Relaxed structures from a DFT study of a Ge vacancy near the interface of SiO2 on Si0.75Ge0.25(001) strained to Si

They can include metastable forms and reference structures, such as a clean host or a free molecule. Learned potentials proposed many of the starting structures, and made any amorphous part.

A periodic cell (Ge19H6O69Si113, charge -1, net moment 1 μB), relaxed in HSE06:
207
Lattice="10.8886 0 0 0 10.8886 0 0.5327 0.1803 30.2467" pbc="T T T"
O 2.826 8.193 0.181
O 8.327 2.715 0.281
Si 1.67 7.098 0.626
Si 1.292 1.276 0.735
Si 4.419 4.13 0.656
Si 3.945 9.315 0.664
Si 7.253 1.569 0.79
Si 7.466 7.382 0.805
Si 9.156 9.109 0.775
Si 9.443 3.781 0.871
Si 2.832 5.422 1.872
Si 2.825 0.03 1.999
Si 8.329 5.525 2.008
Si 0.103 8.2 1.989
Si 5.589 8.206 1.978
Si 5.684 2.774 2.072
Si 8.295 10.851 2.116
Si 0.053 2.604 2.197
Si 4.215 1.409 3.34
Si 1.515 4.07 3.331
Si 4.209 6.78 3.291
Si 7.001 4.148 3.424
Si 9.711 6.81 3.405
Si 1.471 9.547 3.367
Si 6.86 9.558 3.436
Si 9.615 1.277 3.538
Si 2.881 2.761 4.729
Si 2.865 8.172 4.678
Si 8.305 8.192 4.733
Ge 5.513 0.042 4.809
Si 8.315 2.75 4.799
Ge 0.163 5.411 4.778
Ge 5.536 5.446 4.77
Ge 0.127 10.821 4.86
Si 4.146 9.517 6.141
Ge 1.522 1.398 6.171
Ge 6.933 1.423 6.215
Si 9.68 4.05 6.181
Si 4.188 4.075 6.18
Ge 1.543 6.834 6.171
Ge 6.949 6.843 6.163
Si 9.616 9.483 6.215
Si 8.321 5.412 7.51
Si 5.525 8.213 7.515
Si 11.02 2.725 7.583
Si 5.552 2.783 7.589
Si 2.89 5.448 7.576
Si 10.992 8.153 7.564
Si 2.845 10.878 7.555
Si 8.295 10.882 7.573
Si 4.187 1.387 8.893
Si 9.633 1.376 8.941
Si 1.518 4.073 8.918
Si 6.933 4.152 8.923
Si 4.263 6.815 8.924
Si 9.597 6.805 8.892
Si 1.482 9.511 8.91
Si 6.928 9.496 8.893
Si 2.942 2.797 10.295
Si 8.275 2.78 10.29
Ge 10.975 5.423 10.267
Si 8.018 7.909 10.258
Si 2.881 8.176 10.268
Ge 10.939 10.804 10.317
Ge 5.542 10.884 10.262
Ge 5.912 5.796 10.39
Ge 1.542 1.367 11.637
Si 4.368 4.211 11.608
Si 9.455 9.328 11.565
Ge 6.89 1.414 11.702
Si 9.52 4.199 11.706
Ge 1.516 6.789 11.673
Si 4.313 9.417 11.677
Si 8.223 10.775 12.945
Si 10.995 2.76 13.009
Si 2.955 5.421 13.027
Si 5.813 7.963 12.954
Si 10.894 8.1 12.972
Si 5.53 2.822 13.123
Si 8.089 5.661 13.083
Si 2.914 10.844 13.097
Si 9.609 1.268 14.188
Si 4.308 6.864 14.344
Si 1.415 9.42 14.267
Si 1.566 4.053 14.351
Si 6.89 9.471 14.391
Si 4.189 1.418 14.508
Si 6.964 4.158 14.482
Si 9.605 6.807 14.472
Si 10.897 10.749 15.547
Si 8.379 2.64 15.627
Si 2.814 8.145 15.648
Ge 11.088 5.403 15.745
Si 8.276 8.224 15.815
Ge 5.583 10.901 15.846
Si 3.014 2.96 15.907
Ge 5.751 5.717 15.868
O 1.05 0.866 16.309
Si 10.067 3.616 16.91
Si 3.955 9.607 17.048
Si 7.301 1.17 17.094
Si 4.176 4.586 17.082
Si 1.8 6.565 17.073
Si 9.411 9.769 17.07
Si 0.793 2.014 17.416
O 2.303 2.618 17.407
Ge 6.923 7.183 17.494
O 2.985 5.584 17.636
O 8.379 10.934 17.622
H 3.025 10.53 17.754
H 9.607 4.004 18.256
O 6.793 2.038 18.385
O 4.974 3.972 18.368
O 1.08 7.226 18.379
O 9.993 8.995 18.401
Si 5.322 8.573 18.593
O 11.192 1.271 18.769
Si 6.304 3.411 19.079
O 7.523 4.488 19.141
Si 10.625 7.69 19.128
O 9.579 6.44 19.177
Si 8 6.038 19.367
O 5.908 9.866 19.446
O 4.738 7.555 19.756
Si 10.917 1.267 20.35
O 5.855 3.087 20.585
O 11.053 8.155 20.621
O 9.332 1.21 20.734
O 0.67 2.62 20.924
Si 5.631 10.418 20.942
O 0.694 10.797 20.947
O 4.635 0.793 21.024
O 7.762 6.322 20.968
O 3.263 2.989 21.235
Si 4.718 2.351 21.449
Si 4.57 7.684 21.362
Si 10.929 9.452 21.57
O 7.036 10.905 21.551
O 1.597 4.978 21.656
O 3.053 7.276 21.734
Si 8.59 0.26 21.826
Si 1.793 3.359 21.802
O 4.938 9.21 21.78
O 9.348 9.721 21.819
O 5.541 6.698 22.186
Si 7.032 6.125 22.4
Si 2.334 6.093 22.564
O 6.982 4.571 22.872
O 5.211 2.544 22.981
O 0.766 9.178 22.978
O 8.73 0.933 23.281
O 1.552 2.828 23.305
O 3.471 5.273 23.369
O 7.73 6.968 23.598
O 1.336 6.724 23.658
Si 6.201 3.509 23.821
H 1.987 3.252 24.048
Si 0.663 8.098 24.167
O 10.025 7.784 24.505
Si 8.091 1.213 24.726
O 7.209 2.566 24.654
O 5.331 4.35 24.897
Si 3.923 5.127 24.899
Si 8.591 7.24 24.94
O 7.184 10.822 25.177
O 1.38 8.674 25.475
O 2.744 4.229 25.565
O 4.069 6.578 25.574
O 9.326 1.468 25.735
O 8.747 5.845 25.76
O 7.946 8.385 25.898
O 5.436 8.843 25.98
H 2.842 10.628 26.124
Si 6.879 9.574 26.173
O 0.763 2.702 26.407
Si 4.54 7.67 26.671
Si 2.14 9.458 26.664
Si 10.155 2.25 26.872
Si 2.035 3.584 26.866
O 9.36 3.628 27.211
Si 8.98 5.209 27.231
O 3.231 8.403 27.278
O 3.126 2.644 27.588
O 5.308 4.162 27.668
O 6.918 10.2 27.671
O 1.621 4.791 27.841
O 5.391 6.843 27.782
O 1.068 9.961 27.767
O 10.19 6.038 27.943
O 5.363 1.459 28.007
O 10.335 1.188 28.087
O 7.606 5.388 28.052
Si 4.574 2.841 28.274
Si 6.027 5.46 28.346
Si 6.154 0.247 28.753
Si 0.579 5.542 28.818
Si 11.02 10.781 28.802
O 9.927 9.766 29.441
O 1.389 6.735 29.539
H 7.718 7.32 29.618
O 5.114 10.206 29.571
O 7.224 0.956 29.721
O 4.416 3.156 29.851
O 10.902 4.474 29.874
O 5.783 5.376 29.948
H 2.388 2.414 30.03
O 0.985 0.378 30.074

A periodic cell (Ge19H6O69Si113), relaxed in HSE06:
207
Lattice="10.8886 0 0 0 10.8886 0 0.5327 0.1803 30.2467" pbc="T T T"
O 2.828 8.188 0.211
O 8.33 2.709 0.314
Si 1.673 7.089 0.648
Si 4.431 4.119 0.676
Si 3.946 9.31 0.688
Si 1.297 1.272 0.768
Si 7.255 1.561 0.814
Si 9.168 9.115 0.815
Si 9.45 3.773 0.895
Si 7.476 7.378 0.854
Si 2.835 5.415 1.898
Si 2.825 0.018 2.037
Si 8.348 5.517 2.05
Si 0.114 8.191 2.025
Si 5.583 8.203 2.014
Si 5.69 2.764 2.104
Si 0.05 2.595 2.235
Si 8.295 10.855 2.156
Si 4.188 6.784 3.333
Si 4.222 1.396 3.378
Si 1.516 4.066 3.365
Si 1.472 9.54 3.413
Si 6.999 4.15 3.455
Si 9.734 6.8 3.451
Si 6.864 9.55 3.466
Si 9.604 1.287 3.586
Si 2.89 2.763 4.757
Si 8.309 2.772 4.85
Ge 0.185 5.409 4.845
Ge 5.535 5.459 4.794
Si 2.842 8.162 4.754
Si 8.306 8.176 4.758
Ge 0.114 10.812 4.892
Ge 5.513 10.903 4.852
Ge 1.519 1.397 6.175
Ge 6.926 1.418 6.241
Si 4.189 4.102 6.205
Si 9.663 4.085 6.244
Ge 6.946 6.844 6.203
Si 4.159 9.482 6.204
Si 9.605 9.459 6.243
Ge 1.527 6.834 6.301
Si 0.139 2.737 7.582
Si 5.534 2.787 7.591
Si 8.288 5.442 7.601
Si 5.559 8.192 7.607
Si 2.827 10.86 7.552
Si 8.299 10.873 7.58
Si 2.96 5.463 7.683
Si 10.89 8.131 7.685
Si 9.674 1.335 8.906
Si 4.129 1.429 8.853
Si 1.486 4.113 8.922
Si 1.491 9.473 8.908
Si 6.964 4.071 8.966
Si 6.889 9.578 8.955
Si 4.39 6.799 9.112
Si 9.42 6.842 9.11
Ge 5.478 0.105 10.236
Si 8.326 2.681 10.261
Si 2.854 2.768 10.266
Ge 10.946 5.439 10.292
Si 2.892 8.18 10.294
Ge 11.004 10.825 10.289
Ge 5.905 5.435 10.645
Si 7.926 8.209 10.566
Si 9.554 9.491 11.641
Si 4.212 9.581 11.64
Ge 1.531 1.361 11.654
Ge 6.885 1.42 11.703
Si 4.251 4.041 11.678
Si 9.617 4.034 11.663
Ge 1.511 6.795 11.671
Si 5.905 8.254 12.59
Si 8.034 5.357 12.803
Si 11.053 2.738 13.027
Si 2.967 5.441 13.012
Si 10.889 8.103 12.964
Si 8.265 10.875 12.989
Si 2.85 10.869 13.107
Si 5.482 2.726 13.167
Si 4.487 6.928 14.083
Si 9.65 1.319 14.241
Si 1.577 4.084 14.347
Si 9.446 6.763 14.262
Si 1.41 9.404 14.273
Si 6.892 9.52 14.318
Si 6.928 4.102 14.441
Si 4.132 1.373 14.544
Si 2.931 8.115 15.485
Si 8.373 2.668 15.639
Ge 10.989 5.431 15.62
Si 10.909 10.74 15.564
Ge 5.764 5.767 15.741
Si 8.229 8.194 15.709
Ge 5.559 10.864 15.824
Si 3 2.961 15.904
O 1.048 0.851 16.348
Si 10.069 3.654 16.891
Si 1.783 6.592 16.907
Si 4.175 4.631 16.971
Si 3.962 9.535 17.008
Si 9.373 9.741 17
Si 7.269 1.165 17.055
Si 0.783 2.036 17.419
O 2.293 2.639 17.402
O 2.934 5.584 17.496
Ge 6.935 7.162 17.451
O 8.339 10.907 17.543
H 2.978 10.446 17.651
O 5.03 4.072 18.242
H 9.657 4.074 18.24
O 1.064 7.286 18.197
O 6.746 2.038 18.334
O 9.918 8.964 18.335
Si 5.33 8.54 18.575
O 11.15 1.333 18.775
Si 6.295 3.437 19.015
Si 10.634 7.689 19.038
O 7.552 4.47 19.101
O 9.611 6.421 19.131
Si 8.033 6.018 19.337
O 5.905 9.847 19.407
O 4.758 7.521 19.737
Si 10.898 1.281 20.362
O 5.79 3.135 20.503
O 11.11 8.167 20.508
O 9.316 1.201 20.746
O 7.785 6.308 20.932
Si 5.631 10.408 20.906
O 0.692 10.8 20.91
O 4.654 0.799 20.961
O 0.644 2.624 20.959
O 3.238 2.965 21.226
Si 4.583 7.669 21.345
Si 4.708 2.355 21.403
Si 10.943 9.431 21.503
O 7.036 10.871 21.526
O 1.597 4.969 21.687
O 3.073 7.244 21.722
O 4.919 9.209 21.737
O 9.354 9.672 21.735
Si 8.591 0.208 21.813
Si 1.784 3.349 21.827
O 5.577 6.71 22.171
Si 7.063 6.12 22.378
Si 2.354 6.081 22.582
O 6.996 4.565 22.841
O 5.238 2.538 22.921
O 0.764 9.141 22.913
O 8.749 0.823 23.291
O 1.566 2.811 23.329
O 3.493 5.257 23.38
O 7.774 6.95 23.577
O 1.373 6.732 23.68
Si 6.223 3.49 23.782
H 2.005 3.232 24.072
Si 0.679 8.111 24.149
O 10.047 7.788 24.514
O 7.241 2.538 24.59
Si 8.106 1.18 24.719
O 5.353 4.304 24.88
Si 3.953 5.096 24.908
Si 8.611 7.235 24.935
O 7.178 10.819 25.208
O 1.395 8.746 25.431
O 2.771 4.208 25.586
O 4.112 6.543 25.586
O 9.336 1.461 25.729
O 8.767 5.845 25.767
O 7.946 8.374 25.888
O 5.435 8.831 26.01
Si 6.881 9.56 26.191
H 2.873 10.642 26.195
O 0.772 2.696 26.423
Si 4.541 7.65 26.685
Si 2.145 9.461 26.669
Si 10.159 2.241 26.873
Si 2.046 3.573 26.884
O 9.362 3.619 27.218
Si 8.984 5.202 27.237
O 3.209 8.367 27.266
O 3.128 2.634 27.623
O 5.31 4.154 27.688
O 6.924 10.178 27.697
O 5.38 6.836 27.819
O 1.061 9.935 27.78
O 1.626 4.781 27.859
O 5.375 1.449 28.031
O 10.191 6.024 27.969
O 10.334 1.176 28.091
O 7.607 5.388 28.056
Si 4.582 2.83 28.295
Si 6.031 5.453 28.363
Si 6.162 0.234 28.772
Si 0.583 5.529 28.836
Si 11.03 10.778 28.811
O 9.944 9.774 29.488
O 1.391 6.723 29.568
O 5.118 10.203 29.602
H 7.737 7.299 29.668
O 7.228 0.94 29.752
O 4.434 3.142 29.877
O 10.914 4.466 29.907
O 5.798 5.361 29.972
O 1.012 0.395 30.069
H 2.416 2.44 30.111

A periodic cell (Ge19H6O69Si113, charge -3, net moment 1 μB), relaxed in HSE06:
207
Lattice="10.8886 0 0 0 10.8886 0 0.5327 0.1803 30.2467" pbc="T T T"
O 2.79 8.227 0.172
O 8.293 2.743 0.279
Si 4.392 4.142 0.699
Si 1.643 7.134 0.661
Si 3.906 9.34 0.698
Si 1.282 1.336 0.786
Si 7.228 1.602 0.831
Si 9.134 9.151 0.82
Si 9.4 3.801 0.911
Si 7.441 7.441 0.86
Si 2.795 5.448 1.895
Si 2.796 0.057 2.026
Si 8.295 5.558 2.022
Si 0.066 8.23 2.021
Si 5.542 8.252 2.017
Si 5.659 2.8 2.111
Si 10.888 2.622 2.236
Si 8.262 10.884 2.154
Si 4.15 6.826 3.321
Si 4.175 1.442 3.371
Si 1.469 4.096 3.358
Si 6.972 4.192 3.45
Si 9.655 6.851 3.429
Si 1.441 9.574 3.396
Si 6.821 9.599 3.475
Si 9.554 1.323 3.594
Si 2.842 2.796 4.743
Si 2.812 8.199 4.72
Si 8.263 2.815 4.841
Ge 0.091 5.442 4.802
Ge 5.489 5.487 4.789
Si 8.256 8.226 4.751
Ge 5.472 0.081 4.852
Ge 10.968 10.844 4.881
Ge 1.478 1.432 6.181
Si 4.139 4.117 6.2
Si 9.608 4.113 6.249
Ge 1.446 6.875 6.214
Ge 6.903 6.883 6.199
Si 4.119 9.528 6.178
Si 9.557 9.513 6.241
Ge 6.879 1.498 6.261
Si 2.801 10.899 7.549
Si 8.248 0.045 7.578
Si 10.967 2.761 7.589
Si 5.502 2.868 7.649
Si 2.811 5.474 7.571
Si 8.243 5.478 7.603
Si 5.493 8.23 7.576
Si 10.872 8.173 7.64
Si 4.129 1.426 8.88
Si 1.446 4.111 8.928
Si 4.161 6.826 8.932
Si 1.426 9.543 8.899
Si 6.893 9.575 8.922
Si 9.585 1.425 8.951
Si 6.867 4.238 9.054
Si 9.455 6.869 9.055
Si 2.844 2.773 10.276
Si 8.251 2.814 10.334
Ge 10.918 5.445 10.307
Si 2.826 8.225 10.255
Ge 5.472 10.937 10.255
Ge 10.952 10.882 10.301
Ge 5.594 5.736 10.537
Si 7.976 8.169 10.477
Si 4.231 4.089 11.647
Si 4.376 9.342 11.633
Si 9.56 9.459 11.616
Ge 1.561 1.334 11.675
Ge 6.882 1.398 11.707
Ge 1.518 6.79 11.673
Si 9.547 4.162 11.771
Si 6.147 7.651 12.32
Si 11.028 2.729 13.025
Si 10.917 8.095 12.988
Si 8.242 10.796 12.981
Si 5.537 2.793 13.138
Si 2.942 5.408 13.05
Si 8.103 5.644 13.053
Si 2.974 10.777 13.054
Si 4.511 6.876 14.084
Si 9.651 1.251 14.221
Si 6.892 9.273 14.165
Si 1.483 9.381 14.26
Si 1.591 4.018 14.371
Si 4.226 1.347 14.496
Si 7.031 4.119 14.461
Si 9.636 6.742 14.454
Si 2.961 8.056 15.503
Si 10.95 10.697 15.539
Si 8.413 2.619 15.645
Ge 11.121 5.383 15.747
Si 8.287 8.188 15.732
Ge 5.674 10.768 15.711
Ge 5.782 5.71 15.764
Si 3.065 2.908 15.893
O 1.077 0.804 16.353
Si 10.108 3.597 16.921
Si 4.028 9.531 16.949
Si 7.331 1.104 17.039
Si 4.227 4.578 17.006
Si 1.877 6.543 16.996
Si 9.421 9.715 17.009
Si 0.835 1.996 17.409
O 2.351 2.581 17.402
Ge 6.96 7.139 17.442
O 3.036 5.552 17.607
H 3.082 10.46 17.628
O 8.417 10.888 17.604
O 6.792 1.973 18.339
O 5.053 3.983 18.294
H 9.693 3.955 18.292
O 1.144 7.232 18.302
O 9.999 8.938 18.352
Si 5.359 8.529 18.54
O 0.352 1.293 18.795
Si 6.35 3.372 19.013
O 7.585 4.432 19.125
Si 10.676 7.652 19.057
O 9.64 6.391 19.155
Si 8.05 5.997 19.318
O 5.926 9.83 19.416
O 4.748 7.537 19.727
Si 10.94 1.254 20.359
O 5.872 3.064 20.524
O 11.1 8.129 20.559
O 9.352 1.191 20.741
O 7.806 6.286 20.935
Si 5.646 10.392 20.9
O 0.708 10.772 20.943
O 4.654 0.773 20.992
O 0.68 2.588 20.994
O 3.284 2.974 21.209
Si 4.592 7.667 21.325
Si 4.745 2.336 21.398
Si 10.94 9.41 21.52
O 7.047 10.88 21.526
O 1.619 4.952 21.693
O 3.081 7.249 21.73
Si 8.603 0.215 21.802
Si 1.831 3.334 21.824
O 4.947 9.195 21.753
O 9.355 9.673 21.761
O 5.576 6.691 22.151
Si 7.067 6.117 22.362
Si 2.365 6.08 22.577
O 5.237 2.536 22.933
O 6.998 4.569 22.856
O 0.753 9.136 22.944
O 8.746 0.851 23.277
O 1.648 2.799 23.335
O 3.504 5.268 23.386
O 7.757 6.96 23.574
O 1.369 6.718 23.673
Si 6.217 3.495 23.789
H 2.062 3.251 24.074
Si 0.67 8.089 24.16
O 10.039 7.758 24.518
O 7.238 2.548 24.6
Si 8.114 1.196 24.711
O 5.346 4.306 24.888
Si 3.956 5.118 24.917
Si 8.588 7.237 24.936
O 7.193 10.832 25.205
O 1.381 8.71 25.45
O 2.76 4.257 25.598
O 4.131 6.573 25.572
O 9.355 1.486 25.701
O 8.722 5.849 25.769
O 7.943 8.394 25.881
O 5.438 8.857 26.008
Si 6.883 9.585 26.203
H 2.855 10.627 26.15
O 0.767 2.737 26.41
Si 4.55 7.671 26.688
Si 2.133 9.461 26.671
Si 10.159 2.265 26.864
Si 2.038 3.609 26.898
O 9.343 3.633 27.196
Si 8.969 5.215 27.245
O 3.213 8.381 27.26
O 3.126 2.657 27.605
O 5.301 4.176 27.681
O 6.915 10.211 27.698
O 5.391 6.852 27.806
O 1.053 9.961 27.762
O 1.611 4.802 27.878
O 10.189 6.04 27.936
O 5.359 1.467 28.014
O 10.332 1.195 28.062
O 7.599 5.394 28.069
Si 4.575 2.851 28.299
Si 6.021 5.466 28.383
Si 6.141 0.259 28.789
Si 11.037 10.813 28.816
Si 0.56 5.557 28.856
O 9.948 9.826 29.484
O 1.366 6.758 29.561
O 5.089 10.221 29.588
H 7.659 7.372 29.676
O 7.199 0.981 29.752
O 4.422 3.165 29.868
O 10.86 4.497 29.9
O 1.054 0.466 30.016
O 5.764 5.381 29.974
H 2.379 2.539 30.148

A periodic cell (Ge19H6O69Si113), relaxed in HSE06:
207
Lattice="10.8886 0 0 0 10.8886 0 0.5327 0.1803 30.2467" pbc="T T T"
O 2.829 8.195 0.21
O 8.329 2.715 0.308
Si 1.674 7.096 0.644
Si 4.427 4.127 0.67
Si 3.947 9.319 0.685
Si 1.296 1.28 0.763
Si 7.257 1.565 0.808
Si 7.472 7.389 0.85
Si 9.169 9.119 0.813
Si 9.447 3.782 0.89
Si 2.836 5.422 1.895
Si 2.828 0.03 2.031
Si 8.335 5.519 2.042
Si 0.116 8.197 2.021
Si 5.591 8.224 2.016
Si 5.69 2.771 2.096
Si 0.048 2.603 2.23
Si 8.297 10.86 2.152
Si 4.218 6.78 3.315
Si 4.22 1.411 3.373
Si 1.51 4.077 3.361
Si 9.709 6.816 3.432
Si 1.486 9.541 3.405
Si 7.011 4.129 3.462
Si 6.857 9.583 3.478
Si 9.614 1.282 3.581
Si 2.893 8.172 4.718
Si 2.889 2.773 4.752
Ge 0.145 5.415 4.814
Ge 5.554 5.448 4.789
Si 8.294 8.197 4.754
Ge 5.52 0.069 4.875
Si 8.312 2.735 4.869
Ge 0.126 10.812 4.887
Ge 1.526 1.4 6.172
Si 4.217 4.082 6.2
Si 9.653 4.07 6.238
Ge 1.546 6.837 6.188
Ge 6.952 6.846 6.198
Si 4.184 9.506 6.197
Si 9.596 9.479 6.238
Ge 6.938 1.424 6.339
Si 2.864 10.892 7.549
Si 11.01 2.717 7.576
Si 2.897 5.439 7.571
Si 8.306 5.455 7.594
Si 5.558 8.187 7.6
Si 10.991 8.165 7.564
Si 5.573 2.869 7.693
Si 8.28 10.799 7.68
Si 4.229 1.372 8.891
Si 9.601 1.399 8.937
Si 1.56 4.031 8.877
Si 9.675 6.784 8.944
Si 1.445 9.562 8.869
Si 4.183 6.853 8.961
Si 6.923 4.297 9.11
Si 6.964 9.351 9.09
Ge 0.184 5.371 10.235
Si 2.783 8.233 10.236
Si 2.922 2.733 10.264
Si 8.275 2.796 10.315
Ge 5.554 10.867 10.28
Ge 10.974 10.888 10.283
Si 8.319 7.866 10.531
Ge 5.565 5.806 10.643
Ge 1.55 1.372 11.648
Si 9.624 9.446 11.626
Si 4.152 9.517 11.631
Ge 6.89 1.416 11.701
Si 4.213 4.111 11.68
Si 9.683 4.101 11.661
Ge 1.517 6.789 11.667
Si 5.516 7.886 12.631
Si 8.379 5.714 12.782
Si 8.22 10.769 12.929
Si 11.024 2.701 13.021
Si 10.988 8.148 12.999
Si 5.542 2.829 13.118
Si 2.862 5.385 13.068
Si 2.898 10.909 13.102
Si 9.584 1.266 14.187
Si 6.84 9.303 14.155
Si 7.014 4.314 14.265
Si 4.248 6.853 14.287
Si 1.464 9.472 14.288
Si 1.523 4.012 14.39
Si 9.653 6.839 14.417
Si 4.209 1.427 14.513
Si 8.358 2.744 15.512
Si 10.892 10.757 15.534
Si 2.839 8.172 15.631
Ge 11.062 5.409 15.735
Si 8.218 8.199 15.709
Ge 5.615 10.796 15.692
Ge 5.767 5.744 15.76
Si 3.008 2.947 15.928
O 1.023 0.871 16.323
Si 7.279 1.197 16.943
Si 10.031 3.629 16.885
Si 4.192 4.608 17.012
Si 1.797 6.592 17.02
Si 4.009 9.609 17.02
Si 9.361 9.765 16.975
Si 0.762 2.03 17.419
O 2.277 2.627 17.414
O 8.383 0.105 17.487
O 3.006 5.622 17.546
Ge 6.922 7.166 17.454
H 3.093 10.595 17.653
O 6.724 2.048 18.224
H 9.548 3.995 18.225
O 4.993 4.05 18.313
O 1.06 7.253 18.312
O 9.903 8.954 18.297
Si 5.347 8.573 18.588
O 11.141 1.308 18.768
Si 6.294 3.402 19.005
O 7.532 4.457 19.102
O 9.578 6.418 19.13
Si 10.591 7.694 19.062
Si 8.003 6.007 19.337
O 5.943 9.857 19.44
O 4.747 7.554 19.735
Si 10.893 1.29 20.358
O 5.847 3.033 20.497
O 11.024 8.187 20.537
O 9.311 1.235 20.751
O 0.668 2.631 20.924
O 7.766 6.299 20.933
Si 5.631 10.415 20.934
O 0.669 10.808 20.924
O 4.611 0.774 20.989
O 3.266 2.996 21.195
Si 4.578 7.675 21.346
Si 4.712 2.336 21.402
Si 10.902 9.455 21.528
O 7.016 10.934 21.558
O 1.599 4.977 21.667
O 3.062 7.261 21.716
Si 8.576 0.261 21.83
Si 1.805 3.359 21.797
O 4.942 9.201 21.763
O 9.319 9.716 21.771
O 5.557 6.691 22.161
Si 7.045 6.112 22.378
Si 2.343 6.093 22.569
O 6.983 4.558 22.842
O 5.224 2.539 22.924
O 0.739 9.157 22.927
O 8.745 0.887 23.3
O 1.592 2.806 23.295
O 3.478 5.272 23.374
O 7.753 6.947 23.576
O 1.353 6.738 23.661
Si 6.203 3.493 23.79
H 2.018 3.231 24.042
Si 0.66 8.111 24.149
O 10.029 7.784 24.511
O 7.211 2.55 24.62
Si 8.093 1.201 24.734
O 5.332 4.318 24.877
Si 3.934 5.112 24.902
Si 8.593 7.233 24.933
O 7.178 10.822 25.199
O 1.38 8.732 25.436
O 2.753 4.224 25.578
O 4.098 6.559 25.579
O 9.32 1.474 25.748
O 8.752 5.845 25.767
O 7.93 8.374 25.883
O 5.424 8.845 26.006
Si 6.873 9.567 26.185
H 2.854 10.642 26.174
O 0.764 2.705 26.424
Si 4.532 7.662 26.681
Si 2.133 9.463 26.664
Si 10.153 2.253 26.884
Si 2.04 3.583 26.879
O 9.357 3.631 27.229
Si 8.979 5.213 27.241
O 3.202 8.378 27.267
O 3.129 2.645 27.611
O 5.313 4.162 27.684
O 6.921 10.188 27.69
O 5.374 6.845 27.81
O 1.051 9.942 27.774
O 1.625 4.788 27.86
O 5.372 1.457 28.027
O 10.191 6.037 27.963
O 10.335 1.189 28.101
O 7.605 5.405 28.064
Si 4.581 2.839 28.288
Si 6.027 5.464 28.36
Si 6.161 0.241 28.767
Si 0.581 5.54 28.832
Si 11.029 10.785 28.812
O 9.94 9.784 29.487
O 1.391 6.732 29.564
O 5.119 10.208 29.598
O 7.229 0.945 29.747
H 7.716 7.327 29.664
O 4.43 3.15 29.87
O 10.908 4.478 29.902
O 5.788 5.375 29.967
O 1.019 0.393 30.068
H 2.406 2.45 30.101
